Relaxed point defects in BiAlB2O6 (R-3)

Each is one defect in a periodic cell, named by the atoms that it adds and removes. Nearby atoms may have rearranged, and its site needn't be the most stable one. Unless it was free, the lattice is the bulk crystal's, which may come from another functional.

O in place of one B atom (Al8B15Bi8O49, charge -1), loosely relaxed in r2SCAN:
80
Lattice="-4.7766 -8.2732 0 -9.5531 0 0 -4.7766 -2.7577 -10.3115" pbc="T T T"
Bi -14.317 -10.97 -10.292
Bi -4.766 -2.753 -10.229
O -8.447 -9.264 -9.065
B -16.686 -9.622 -8.86
O -13.279 -9.377 -8.874
O -15.764 -8.606 -8.885
O -11.025 -8.586 -8.887
O -13.9 -6.811 -8.864
O -9.031 -6.757 -8.917
B -9.523 -5.477 -8.858
O -10.882 -5.288 -8.89
O -13.408 -4.507 -8.882
O -8.683 -4.396 -8.87
B -11.929 -9.627 -8.781
B -14.342 -5.513 -8.779
O -11.507 -2.663 -8.822
O -6.125 -5.221 -8.739
O -6.689 -2.641 -8.724
Al -9.478 -8.21 -7.841
Al -11.921 -4.214 -7.765
Al -14.324 -8.25 -7.69
Al -7.225 -4.125 -7.635
O -4.507 -2.61 -7.339
O -9.763 -9.712 -6.689
O -12.786 -8.057 -6.658
O -7.964 -7.994 -6.72
B -11.925 -7.006 -6.673
B -7.171 -6.876 -6.698
O -12.36 -5.699 -6.683
O -7.817 -5.663 -6.687
O -8.357 -2.924 -6.675
O -14.959 -9.699 -6.613
O -10.544 -7.228 -6.625
O -15.361 -7.018 -6.625
O -10.518 -3.813 -6.584
B -9.699 -2.706 -6.648
O -13.01 -3.188 -6.536
O -6.202 -3.818 -6.094
Bi -6.918 -1.809 -5.297
Bi -9.612 -5.563 -5.167
Bi -4.809 -5.264 -5.244
Bi -7.231 -9.602 -5.101
B -14.271 -8.307 -3.681
O -6.118 -8.119 -3.697
O -10.918 -8.012 -3.665
O -8.644 -7.254 -3.735
O -6.637 -5.472 -3.682
O -11.486 -5.386 -3.682
O -8.509 -3.959 -3.719
O -11.071 -3.036 -3.687
O -9.012 -1.32 -3.717
B -9.592 -8.267 -3.622
O -13.486 -7.201 -3.643
B -7.159 -4.203 -3.601
B -11.952 -4.096 -3.618
O -3.753 -3.853 -3.611
O -4.354 -1.299 -3.628
O -6.313 -3.119 -3.495
Al -11.976 -6.902 -2.614
Al -7.119 -6.924 -2.59
Al -9.521 -2.731 -2.613
Al -4.788 -2.751 -2.477
O -10.432 -6.552 -1.474
O -8.182 -5.759 -1.49
O -12.957 -5.707 -1.466
B -9.538 -5.511 -1.538
B -4.769 -5.52 -1.469
O -9.999 -4.215 -1.492
B -7.17 -1.356 -1.461
B -2.372 -1.385 -1.461
O -7.634 -8.364 -1.435
O -12.433 -8.341 -1.39
O -5.621 -6.602 -1.435
O -5.262 -4.236 -1.37
O -8.039 -2.424 -1.443
O -3.256 -2.44 -1.396
O -10.573 -1.613 -1.435
O -5.811 -1.583 -1.379
Bi -11.897 -4.172 -0.005
Bi -7.208 -4.142 -0.001

O in place of one B atom (Al8B15Bi8O49, charge -3), loosely relaxed in r2SCAN:
80
Lattice="-4.7766 -8.2732 0 -9.5531 0 0 -4.7766 -2.7577 -10.3115" pbc="T T T"
Bi -4.735 -2.776 -9.942
O -13.225 -4.725 -9.195
O -11.482 -2.68 -8.968
B -16.655 -9.63 -8.884
O -13.273 -9.362 -8.861
O -8.424 -9.284 -8.945
O -15.743 -8.613 -8.922
O -13.912 -6.892 -8.888
O -9.002 -6.826 -8.87
B -14.267 -5.576 -8.853
O -10.811 -5.312 -8.924
O -8.604 -4.479 -8.884
B -11.939 -9.633 -8.756
B -9.462 -5.54 -8.848
O -6.781 -2.678 -8.809
O -10.996 -8.642 -8.746
O -6.011 -5.178 -8.714
Al -11.894 -4.24 -7.877
Al -14.307 -8.277 -7.682
Al -9.52 -8.24 -7.666
O -4.717 -2.979 -7.723
Al -7.175 -4.11 -7.598
O -13.068 -3.171 -6.935
O -12.492 -5.651 -6.792
O -14.984 -9.694 -6.682
O -7.892 -7.977 -6.735
O -10.562 -6.974 -6.675
B -11.948 -6.91 -6.709
B -7.106 -6.866 -6.69
O -7.761 -5.665 -6.676
O -8.387 -2.947 -6.724
B -9.722 -2.69 -6.693
O -12.747 -8.014 -6.649
O -15.302 -6.995 -6.636
O -10.581 -3.784 -6.628
O -9.761 -9.328 -6.154
O -6.226 -3.809 -6.005
Bi -2.931 -1.497 -5.382
Bi -6.887 -1.721 -5.286
Bi -4.835 -5.292 -5.215
Bi -9.592 -5.464 -5.136
B -14.364 -8.294 -3.67
O -6.177 -8.096 -3.706
O -10.951 -8.039 -3.677
O -13.532 -7.184 -3.652
O -8.706 -7.188 -3.733
O -11.518 -5.438 -3.717
O -6.631 -5.437 -3.671
O -8.468 -3.913 -3.694
O -3.727 -3.814 -3.664
O -11.019 -3.116 -3.68
O -9.047 -1.281 -3.672
B -9.611 -8.233 -3.609
B -7.12 -4.151 -3.599
B -11.922 -4.115 -3.632
O -6.259 -3.084 -3.477
O -4.333 -1.243 -3.503
Al -12.023 -6.946 -2.613
Al -7.082 -6.943 -2.598
Al -9.543 -2.698 -2.627
Al -4.757 -2.734 -2.455
O -10.422 -6.594 -1.481
O -8.177 -5.778 -1.49
B -9.532 -5.547 -1.532
O -9.99 -4.252 -1.477
O -7.994 -2.466 -1.501
B -7.166 -1.354 -1.473
B -2.332 -1.398 -1.473
O -12.43 -8.362 -1.432
O -7.604 -8.379 -1.448
O -5.643 -6.55 -1.415
O -12.945 -5.697 -1.438
B -4.774 -5.516 -1.441
O -5.225 -4.207 -1.352
O -3.249 -2.44 -1.383
O -10.561 -1.671 -1.407
O -5.803 -1.592 -1.332
Bi -9.468 -8.252 -0.012
Bi -11.892 -4.173 -0.012
Bi -7.208 -4.087 -0.035

O in place of one B atom (Al8B15Bi8O49, charge -2, atomic moments summing to 0.9 μB), loosely relaxed in r2SCAN:
80
Lattice="-4.7766 -8.2732 0 -9.5531 0 0 -4.7766 -2.7577 -10.3115" pbc="T T T"
Bi -4.771 -2.801 -10.165
O -13.264 -4.663 -9.154
B -16.68 -9.666 -8.86
O -13.272 -9.367 -8.868
O -8.469 -9.389 -8.876
O -15.786 -8.626 -8.917
O -13.925 -6.874 -8.899
O -8.984 -6.842 -8.881
B -14.282 -5.553 -8.855
B -9.463 -5.559 -8.866
O -10.817 -5.345 -8.942
O -8.618 -4.483 -8.893
O -11.451 -2.698 -8.947
B -11.93 -9.63 -8.751
O -6.736 -2.663 -8.788
O -11.007 -8.617 -8.743
O -6.035 -5.177 -8.742
Al -11.87 -4.254 -7.891
Al -14.313 -8.279 -7.687
Al -9.515 -8.241 -7.651
Al -7.197 -4.109 -7.637
O -4.596 -2.914 -7.549
O -12.984 -3.129 -6.876
O -12.505 -5.632 -6.78
O -14.969 -9.702 -6.674
O -7.884 -7.947 -6.741
O -10.571 -6.957 -6.689
B -11.957 -6.896 -6.712
B -7.099 -6.84 -6.694
O -7.739 -5.631 -6.651
O -8.36 -2.951 -6.709
B -9.699 -2.697 -6.69
O -12.755 -8.001 -6.648
O -15.294 -6.99 -6.64
O -10.546 -3.802 -6.643
O -6.075 -3.774 -6.176
O -9.735 -9.277 -6.098
Bi -7.636 -9.659 -5.273
Bi -6.857 -1.678 -5.305
Bi -9.613 -5.466 -5.166
Bi -4.814 -5.338 -5.201
B -14.366 -8.3 -3.672
O -10.971 -8.051 -3.665
O -6.188 -8.095 -3.727
O -8.713 -7.207 -3.742
O -11.529 -5.431 -3.716
O -6.645 -5.444 -3.684
O -8.48 -3.919 -3.701
O -3.739 -3.818 -3.665
O -11.038 -3.097 -3.682
O -9.055 -1.28 -3.662
B -9.628 -8.241 -3.599
O -13.545 -7.184 -3.639
B -7.137 -4.157 -3.602
B -11.936 -4.109 -3.636
O -6.261 -3.099 -3.524
O -4.34 -1.245 -3.478
Al -12.019 -6.932 -2.61
Al -7.123 -6.947 -2.613
Al -9.539 -2.722 -2.641
Al -4.77 -2.746 -2.461
O -10.435 -6.598 -1.483
O -8.186 -5.79 -1.502
B -9.543 -5.552 -1.547
O -9.994 -4.255 -1.494
O -8.013 -2.476 -1.49
B -7.182 -1.374 -1.463
B -2.35 -1.405 -1.471
O -12.47 -8.374 -1.408
O -7.596 -8.382 -1.444
O -5.639 -6.584 -1.408
O -12.953 -5.715 -1.413
B -4.773 -5.526 -1.437
O -5.253 -4.232 -1.378
O -3.248 -2.451 -1.388
O -10.559 -1.656 -1.395
O -5.823 -1.594 -1.345
Bi -9.498 -8.254 -0.01
Bi -11.867 -4.171 -0.002
Bi -7.22 -4.122 -0.018

O in place of one B atom (Al8B15Bi8O49, charge -4, atomic moments summing to 0.9 μB), loosely relaxed in r2SCAN:
80
Lattice="-4.7766 -8.2732 0 -9.5531 0 0 -4.7766 -2.7577 -10.3115" pbc="T T T"
Bi -14.106 -10.93 -10.271
Bi -16.6 -6.901 -10.259
Bi -11.937 -6.919 -10.256
Bi -14.333 -2.772 -10.305
O -11.788 -10.607 -10.008
O -8.482 -9.424 -8.883
O -15.78 -8.655 -8.928
O -10.999 -8.542 -8.855
O -13.931 -6.823 -8.875
O -8.974 -6.76 -8.893
O -10.847 -5.306 -8.9
B -16.685 -9.697 -8.83
B -11.867 -9.698 -8.836
B -9.484 -5.478 -8.823
O -13.41 -4.505 -8.829
O -8.64 -4.384 -8.772
O -11.454 -2.71 -8.803
O -13.281 -9.39 -8.746
B -14.332 -5.507 -8.737
O -6.117 -5.186 -8.688
O -6.499 -2.517 -8.07
Al -9.482 -8.258 -7.731
Al -11.938 -4.199 -7.703
Al -14.295 -8.306 -7.629
Al -7.189 -4.135 -7.467
O -7.854 -7.978 -6.825
O -12.414 -5.769 -6.783
O -10.49 -7.059 -6.653
B -11.876 -7.012 -6.689
B -7.057 -6.892 -6.677
O -14.965 -9.764 -6.644
O -12.69 -8.1 -6.619
O -15.257 -7.017 -6.649
O -7.72 -5.681 -6.578
O -10.442 -3.895 -6.645
B -9.676 -2.75 -6.599
O -8.351 -3.015 -6.459
O -9.695 -9.458 -6.361
O -12.911 -3.444 -6.338
O -6.082 -3.801 -6.043
Bi -2.908 -1.553 -5.409
Bi -14.137 -5.128 -5.278
Bi -6.758 -1.723 -5.316
Bi -9.547 -5.502 -5.136
O -8.642 -7.267 -3.853
O -6.051 -8.076 -3.778
B -14.252 -8.274 -3.696
B -9.585 -8.268 -3.659
O -10.902 -7.981 -3.675
O -6.636 -5.456 -3.675
O -11.473 -5.378 -3.677
O -13.421 -7.175 -3.64
B -7.128 -4.195 -3.558
B -11.9 -4.072 -3.556
O -8.483 -3.952 -3.628
O -11.029 -3.043 -3.609
O -8.958 -1.278 -3.641
O -4.431 -1.329 -3.624
O -3.714 -3.837 -3.514
O -6.284 -3.124 -3.431
Al -7.057 -6.976 -2.742
Al -11.948 -6.9 -2.606
Al -9.485 -2.688 -2.612
Al -4.795 -2.742 -2.419
O -7.711 -8.451 -1.816
B -2.386 -1.399 -1.583
O -10.39 -6.559 -1.496
O -5.548 -6.621 -1.492
O -8.145 -5.826 -1.483
B -9.49 -5.527 -1.534
O -12.386 -8.318 -1.393
O -12.907 -5.697 -1.382
B -4.725 -5.528 -1.445
O -9.933 -4.223 -1.447
O -8.037 -2.385 -1.368
O -10.585 -1.613 -1.418
B -7.138 -1.339 -1.421
O -5.243 -4.256 -1.321
O -3.259 -2.443 -1.347
O -5.792 -1.583 -1.339

O in place of one Bi atom (Al8B16Bi7O49, charge +1, atomic moments summing to 1.8 μB), loosely relaxed in r2SCAN:
80
Lattice="-4.7766 -8.2732 0 -9.5531 0 0 -4.7766 -2.7577 -10.3115" pbc="T T T"
Bi -9.496 -2.798 -10.31
Bi -11.984 -6.892 -10.225
B -16.666 -9.635 -8.884
O -13.312 -9.383 -8.927
O -11.076 -8.556 -8.883
O -15.804 -8.548 -8.939
O -13.858 -6.783 -8.878
O -11.405 -2.65 -8.931
B -11.931 -9.655 -8.831
O -8.421 -9.326 -8.794
O -9.009 -6.81 -8.846
B -9.531 -5.544 -8.812
B -14.286 -5.437 -8.78
O -10.896 -5.332 -8.849
O -6.097 -5.255 -8.757
O -13.398 -4.45 -8.785
O -8.673 -4.461 -8.822
O -6.735 -2.64 -8.747
Al -11.957 -4.131 -7.758
Al -14.321 -8.262 -7.737
Al -9.552 -8.256 -7.734
Al -7.139 -4.084 -7.712
O -14.873 -9.732 -6.652
B -7.144 -6.867 -6.656
O -10.466 -3.817 -6.665
B -9.604 -2.748 -6.673
B -4.767 -2.723 -6.674
O -10.005 -9.702 -6.622
O -12.803 -8.001 -6.606
O -8.023 -7.921 -6.609
O -15.338 -7.105 -6.621
O -10.582 -7.116 -6.621
B -11.944 -6.918 -6.628
O -12.434 -5.631 -6.567
O -7.616 -5.575 -6.594
O -12.961 -2.967 -6.626
O -8.257 -2.99 -6.568
O -5.663 -3.762 -6.537
Bi -7.215 -9.664 -5.203
Bi -9.573 -5.479 -5.221
Bi -4.766 -5.497 -5.153
Bi -7.177 -1.451 -5.156
O -8.752 -7.278 -3.808
O -11.456 -5.441 -3.766
O -11.062 -3.11 -3.79
B -9.638 -8.329 -3.685
O -10.991 -8.091 -3.694
O -6.145 -8.062 -3.68
O -13.485 -7.179 -3.659
B -11.945 -4.153 -3.697
O -8.532 -3.954 -3.67
O -3.752 -3.925 -3.668
O -9.071 -1.283 -3.692
O -4.384 -1.34 -3.678
B -14.337 -8.27 -3.637
O -6.69 -5.501 -3.646
B -7.187 -4.208 -3.582
O -6.321 -3.145 -3.579
Al -7.315 -6.997 -2.724
Al -11.886 -6.84 -2.648
Al -9.603 -2.793 -2.595
Al -4.835 -2.798 -2.553
O -7.635 -8.374 -1.519
O -10.334 -6.704 -1.516
O -8.109 -5.83 -1.481
O -12.721 -5.626 -1.46
B -9.476 -5.621 -1.524
O -9.979 -4.346 -1.486
O -10.767 -1.873 -1.504
B -2.478 -1.427 -1.509
O -12.544 -8.25 -1.447
B -4.493 -5.528 -1.352
O -5.254 -4.422 -1.405
O -8.195 -2.401 -1.413
O -3.49 -2.382 -1.356
O -5.994 -1.542 -1.38
B -7.356 -1.361 -1.405
O -5.163 -6.855 -1.263
O -14.009 -7.88 -0.709
Bi -11.745 -3.943 -0.018

O in place of one Bi atom (Al8B16Bi7O49, charge -1), loosely relaxed in r2SCAN:
80
Lattice="-4.7766 -8.2732 0 -9.5531 0 0 -4.7766 -2.7577 -10.3115" pbc="T T T"
Bi -16.521 -6.735 -10.283
Bi -9.504 -2.783 -10.262
Bi -12.002 -6.885 -10.208
O -13.306 -9.365 -8.904
O -15.81 -8.556 -8.93
O -11.079 -8.539 -8.871
O -13.867 -6.778 -8.873
O -9.004 -6.798 -8.852
O -10.882 -5.318 -8.851
O -11.387 -2.636 -8.874
B -16.726 -9.624 -8.839
B -11.928 -9.647 -8.813
B -9.516 -5.534 -8.797
B -14.286 -5.426 -8.775
O -13.396 -4.449 -8.783
O -8.677 -4.446 -8.775
O -8.473 -9.402 -8.725
O -6.104 -5.255 -8.746
O -6.733 -2.628 -8.731
Al -14.34 -8.264 -7.767
Al -9.51 -8.288 -7.779
Al -11.958 -4.102 -7.786
Al -7.136 -4.072 -7.725
B -9.608 -2.745 -6.655
B -4.77 -2.722 -6.665
O -14.868 -9.727 -6.63
O -9.995 -9.697 -6.577
O -12.799 -8.002 -6.607
O -8.02 -7.896 -6.573
O -15.328 -7.102 -6.617
O -10.569 -7.124 -6.64
B -11.931 -6.925 -6.643
B -7.132 -6.856 -6.635
O -12.415 -5.637 -6.581
O -7.599 -5.56 -6.567
O -10.471 -3.813 -6.645
O -12.971 -2.997 -6.585
O -8.262 -2.991 -6.552
O -5.677 -3.75 -6.536
Bi -7.233 -9.648 -5.207
Bi -14.312 -5.484 -5.17
Bi -9.561 -5.494 -5.237
Bi -7.16 -1.454 -5.168
O -8.735 -7.278 -3.808
O -11.471 -5.436 -3.779
O -11.055 -3.112 -3.803
B -14.328 -8.277 -3.661
B -9.627 -8.323 -3.686
O -10.977 -8.07 -3.729
O -6.131 -8.061 -3.71
O -13.474 -7.188 -3.687
B -11.949 -4.143 -3.694
O -8.53 -3.969 -3.679
O -9.07 -1.292 -3.705
O -4.386 -1.337 -3.67
O -6.682 -5.511 -3.636
B -7.185 -4.221 -3.585
O -3.75 -3.912 -3.645
O -6.314 -3.16 -3.595
Al -7.291 -7.013 -2.707
Al -11.887 -6.846 -2.651
Al -9.614 -2.797 -2.58
Al -4.847 -2.786 -2.521
O -7.621 -8.386 -1.551
O -10.339 -6.703 -1.561
O -12.535 -8.269 -1.501
O -8.112 -5.842 -1.483
O -12.737 -5.631 -1.478
B -9.477 -5.63 -1.544
O -9.977 -4.354 -1.497
O -10.773 -1.899 -1.503
B -2.474 -1.438 -1.506
B -4.511 -5.523 -1.379
O -5.259 -4.409 -1.414
O -8.195 -2.415 -1.438
O -5.998 -1.553 -1.424
B -7.356 -1.374 -1.448
O -5.192 -6.833 -1.332
O -3.506 -2.377 -1.324
O -14.024 -7.851 -0.752

O in place of one Bi atom (Al8B16Bi7O49, charge -3), loosely relaxed in r2SCAN:
80
Lattice="-4.7766 -8.2732 0 -9.5531 0 0 -4.7766 -2.7577 -10.3115" pbc="T T T"
Bi -16.744 -7.001 -10.299
Bi -12.008 -6.699 -10.292
O -15.641 -8.731 -9.038
O -13.266 -4.747 -9.003
B -16.678 -9.658 -8.876
O -13.931 -6.931 -8.914
O -11.498 -2.703 -8.894
O -13.192 -9.476 -8.845
B -11.844 -9.547 -8.774
O -8.346 -9.144 -8.812
O -10.999 -8.51 -8.836
B -14.31 -5.582 -8.847
B -9.468 -5.446 -8.775
O -10.818 -5.263 -8.843
O -8.625 -4.365 -8.806
O -8.964 -6.713 -8.749
O -6.098 -5.291 -8.733
O -6.617 -2.61 -8.6
O -5.164 -2.738 -8.518
Al -14.303 -8.329 -7.769
Al -11.995 -4.161 -7.831
Al -9.486 -8.241 -7.733
Al -7.177 -4.201 -7.632
B -4.891 -2.731 -7.037
O -13.072 -3.082 -6.769
O -14.891 -9.755 -6.669
B -11.931 -6.933 -6.66
B -9.644 -2.776 -6.656
O -12.767 -8.031 -6.646
O -15.321 -7.128 -6.643
O -10.562 -7.089 -6.612
B -7.116 -6.904 -6.594
O -12.448 -5.662 -6.639
O -10.524 -3.83 -6.609
O -8.301 -3.031 -6.566
O -9.955 -9.648 -6.539
O -8.007 -7.937 -6.509
O -7.629 -5.625 -6.53
O -5.825 -3.705 -6.441
Bi -4.806 -5.43 -5.187
Bi -7.075 -1.484 -5.189
Bi -2.555 -1.484 -5.234
Bi -9.575 -5.507 -5.12
O -6.195 -8.089 -3.795
O -10.925 -8.032 -3.802
O -13.519 -7.208 -3.78
O -6.709 -5.431 -3.757
O -11.064 -3.125 -3.777
O -9.089 -1.294 -3.783
B -14.382 -8.292 -3.727
B -9.579 -8.262 -3.661
O -8.702 -7.204 -3.695
O -11.527 -5.452 -3.742
B -11.962 -4.148 -3.669
O -8.526 -3.898 -3.696
O -3.762 -3.877 -3.676
B -7.176 -4.146 -3.627
O -6.29 -3.092 -3.588
O -4.331 -1.286 -3.624
Al -12.028 -6.924 -2.613
Al -7.132 -6.931 -2.562
Al -9.595 -2.693 -2.597
Al -4.79 -2.768 -2.464
O -12.402 -8.343 -1.597
O -10.426 -6.578 -1.561
O -5.663 -6.572 -1.596
B -9.551 -5.506 -1.554
O -10.636 -1.637 -1.586
O -7.702 -8.375 -1.464
O -12.979 -5.704 -1.51
O -8.203 -5.72 -1.48
B -4.821 -5.557 -1.49
O -10.064 -4.231 -1.512
O -8.052 -2.435 -1.542
B -2.38 -1.388 -1.485
B -7.223 -1.325 -1.522
O -5.26 -4.226 -1.361
O -3.301 -2.45 -1.368
O -5.848 -1.626 -1.365
Bi -9.624 -8.213 -0.067

O in place of one Bi atom (Al8B16Bi7O49, charge -2, atomic moments summing to 0.9 μB), loosely relaxed in r2SCAN:
80
Lattice="-4.7766 -8.2732 0 -9.5531 0 0 -4.7766 -2.7577 -10.3115" pbc="T T T"
O -15.722 -8.654 -8.96
O -13.201 -9.483 -8.865
O -11.002 -8.523 -8.854
O -13.894 -6.867 -8.92
O -10.886 -5.273 -8.851
O -11.48 -2.688 -8.875
B -16.685 -9.659 -8.838
B -11.854 -9.551 -8.811
O -8.406 -9.244 -8.762
O -9.014 -6.735 -8.78
B -14.372 -5.563 -8.818
B -9.528 -5.465 -8.78
O -6.173 -5.327 -8.79
O -13.426 -4.601 -8.816
O -8.667 -4.387 -8.807
O -6.576 -2.633 -8.698
O -5.12 -2.705 -8.624
Al -14.303 -8.296 -7.768
Al -11.968 -4.138 -7.772
Al -9.511 -8.229 -7.71
Al -7.201 -4.229 -7.642
B -4.854 -2.743 -6.99
O -14.832 -9.743 -6.66
O -12.778 -7.989 -6.66
B -11.926 -6.905 -6.659
O -13.036 -3.02 -6.721
B -9.592 -2.765 -6.668
O -10.034 -9.686 -6.598
O -15.331 -7.118 -6.636
O -10.562 -7.093 -6.606
B -7.134 -6.916 -6.599
O -12.421 -5.626 -6.598
O -10.483 -3.81 -6.602
O -5.756 -3.78 -6.554
O -8.244 -3.019 -6.596
O -8.018 -7.957 -6.521
O -7.649 -5.638 -6.533
Bi -4.798 -5.463 -5.181
Bi -2.474 -1.456 -5.21
Bi -7.115 -1.416 -5.175
Bi -9.578 -5.509 -5.102
O -6.182 -8.078 -3.773
O -10.908 -8.033 -3.787
O -13.497 -7.22 -3.769
O -11.059 -3.134 -3.757
O -9.098 -1.299 -3.754
B -14.371 -8.288 -3.697
B -9.558 -8.263 -3.673
O -8.689 -7.198 -3.694
O -11.509 -5.459 -3.716
O -6.711 -5.422 -3.749
B -11.957 -4.16 -3.658
B -7.178 -4.136 -3.65
O -8.531 -3.895 -3.693
O -3.756 -3.89 -3.68
O -4.304 -1.285 -3.664
O -6.291 -3.08 -3.645
Al -12.017 -6.936 -2.592
Al -7.129 -6.928 -2.568
Al -9.587 -2.703 -2.571
Al -4.783 -2.762 -2.522
O -12.393 -8.366 -1.578
O -5.677 -6.565 -1.569
O -10.631 -1.643 -1.559
O -7.696 -8.37 -1.469
O -10.423 -6.589 -1.531
O -12.975 -5.721 -1.504
O -8.204 -5.721 -1.48
B -4.804 -5.571 -1.503
B -9.561 -5.515 -1.537
O -10.068 -4.241 -1.502
O -8.047 -2.459 -1.495
B -2.374 -1.379 -1.49
B -7.214 -1.349 -1.512
O -5.242 -4.227 -1.399
O -3.311 -2.433 -1.388
O -5.833 -1.647 -1.396
Bi -9.626 -8.274 -0.091
Bi -7.164 -4.071 -0.083
Bi -11.968 -4.167 -0.034

Al in place of one O atom (Al9B16Bi8O47, charge +1), loosely relaxed in r2SCAN:
80
Lattice="-4.7766 -8.2732 0 -9.5531 0 0 -4.7766 -2.7577 -10.3115" pbc="T T T"
Bi -16.692 -6.9 -10.288
O -8.706 -4.532 -8.984
O -6.704 -2.659 -9.005
B -16.718 -9.733 -8.85
B -11.992 -9.653 -8.919
O -8.524 -9.511 -8.929
O -13.348 -9.423 -8.915
O -15.876 -8.653 -8.875
O -11.134 -8.573 -8.945
O -9.128 -6.862 -8.873
B -9.609 -5.565 -8.869
O -10.966 -5.357 -8.862
O -6.155 -5.287 -8.88
O -11.473 -2.741 -8.869
O -13.904 -6.821 -8.785
B -14.364 -5.529 -8.741
O -13.511 -4.467 -8.723
Al -9.585 -8.423 -8.017
Al -7.176 -4.118 -7.883
Al -14.412 -8.281 -7.731
Al -11.982 -4.194 -7.719
O -8.25 -2.93 -6.955
B -9.603 -2.741 -6.859
O -14.852 -9.755 -6.663
O -10.113 -9.702 -6.725
O -7.669 -5.514 -6.689
O -10.449 -3.818 -6.706
O -5.714 -3.756 -6.663
B -4.803 -2.723 -6.692
O -12.912 -8.018 -6.578
O -15.646 -7.281 -6.604
B -12.013 -6.98 -6.592
B -7.38 -6.851 -6.646
O -12.465 -5.68 -6.618
O -13.007 -2.964 -6.582
O -8.484 -7.772 -6.513
Al -10.096 -7.19 -5.649
Bi -7.262 -1.627 -5.248
Bi -4.827 -5.429 -5.133
Bi -9.191 -4.834 -5.109
Bi -11.821 -1.41 -5.067
O -10.65 -8.172 -4.222
O -6.075 -3.19 -3.873
B -9.357 -8.407 -3.697
O -13.383 -7.173 -3.712
O -3.665 -3.982 -3.709
O -10.97 -3.088 -3.696
B -14.23 -8.26 -3.61
O -6.042 -8.093 -3.633
O -8.563 -7.327 -3.632
O -6.685 -5.477 -3.648
O -11.335 -5.423 -3.606
B -11.858 -4.179 -3.643
O -4.113 -1.411 -3.637
O -8.968 -1.287 -3.584
B -6.974 -4.142 -3.411
O -8.149 -3.78 -2.896
Al -4.738 -2.811 -2.592
Al -7.142 -6.96 -2.521
Al -12.003 -6.731 -2.513
Al -9.472 -2.711 -2.373
O -5.849 -1.613 -1.613
O -12.347 -8.228 -1.547
O -10.454 -6.58 -1.501
B -9.537 -5.56 -1.46
B -4.833 -5.518 -1.472
O -5.365 -4.246 -1.51
B -2.441 -1.457 -1.474
B -7.157 -1.254 -1.468
O -7.662 -8.442 -1.425
O -5.639 -6.625 -1.427
O -8.212 -5.89 -1.353
O -13.016 -5.66 -1.42
O -3.295 -2.53 -1.434
O -10.641 -1.674 -1.424
O -9.984 -4.248 -1.307
O -8.164 -2.111 -1.052
Bi -7.302 -4.097 -0.051
Bi -9.524 -0.145 -0.052
Bi -9.541 -8.269 -0.047

Al in place of one O atom (Al9B16Bi8O47, charge +3), loosely relaxed in r2SCAN:
80
Lattice="-4.7766 -8.2732 0 -9.5531 0 0 -4.7766 -2.7577 -10.3115" pbc="T T T"
Bi -12.034 -6.828 -10.298
O -8.446 -9.603 -9.044
O -8.963 -6.789 -9.042
B -16.63 -9.786 -8.884
O -15.839 -8.68 -8.867
O -11.035 -8.532 -8.916
B -9.519 -5.513 -8.878
O -8.682 -4.427 -8.89
B -11.923 -9.606 -8.793
O -13.265 -9.373 -8.776
O -13.945 -6.808 -8.769
O -10.878 -5.4 -8.777
O -6.137 -5.213 -8.781
O -13.432 -4.48 -8.819
O -11.357 -2.779 -8.834
O -6.647 -2.612 -8.825
B -14.348 -5.5 -8.725
Al -9.375 -8.353 -8.29
Al -14.396 -8.282 -7.709
Al -11.958 -4.175 -7.727
Al -7.172 -4.097 -7.744
O -10.104 -9.599 -6.65
B -7.374 -6.848 -6.65
O -8.271 -3.04 -6.673
B -9.615 -2.785 -6.713
O -14.813 -9.768 -6.586
O -8.49 -7.787 -6.65
O -15.653 -7.303 -6.591
O -12.431 -5.597 -6.566
O -7.707 -5.535 -6.58
O -10.496 -3.83 -6.565
O -13.001 -2.874 -6.618
B -4.796 -2.664 -6.617
O -12.913 -7.922 -6.493
B -12.018 -6.891 -6.509
O -5.704 -3.687 -6.518
Al -10.186 -7.959 -5.904
Bi -4.844 -5.52 -5.131
Bi -9.572 -5.261 -5.053
Bi -7.453 -1.662 -5.091
Bi -11.817 -1.396 -5.08
O -10.634 -8.178 -4.188
O -8.451 -3.789 -3.774
O -11.069 -3.11 -3.787
O -13.395 -7.184 -3.663
O -11.46 -5.43 -3.66
B -11.988 -4.164 -3.675
O -3.788 -3.966 -3.701
O -9.115 -1.273 -3.667
B -9.341 -8.354 -3.646
B -14.297 -8.214 -3.601
O -6.085 -8.002 -3.638
O -8.573 -7.236 -3.645
O -6.66 -5.399 -3.629
B -7.086 -4.115 -3.604
O -6.249 -3.037 -3.64
O -4.087 -1.35 -3.54
Al -7.111 -6.908 -2.507
Al -9.53 -2.753 -2.546
Al -4.768 -2.772 -2.498
Al -12.04 -6.756 -2.447
O -10.421 -6.607 -1.566
B -9.512 -5.574 -1.567
O -9.949 -4.266 -1.571
O -12.422 -8.31 -1.511
O -8.023 -2.378 -1.469
O -10.611 -1.734 -1.473
O -5.779 -1.529 -1.454
B -2.406 -1.452 -1.482
B -7.135 -1.315 -1.509
O -7.573 -8.416 -1.393
O -5.603 -6.587 -1.401
O -8.171 -5.812 -1.418
O -12.983 -5.611 -1.38
B -4.806 -5.467 -1.421
O -5.359 -4.209 -1.412
O -3.274 -2.515 -1.386
Bi -9.618 -0.129 -0.061
Bi -9.469 -8.247 -0.007
Bi -11.775 -4.096 -0.031
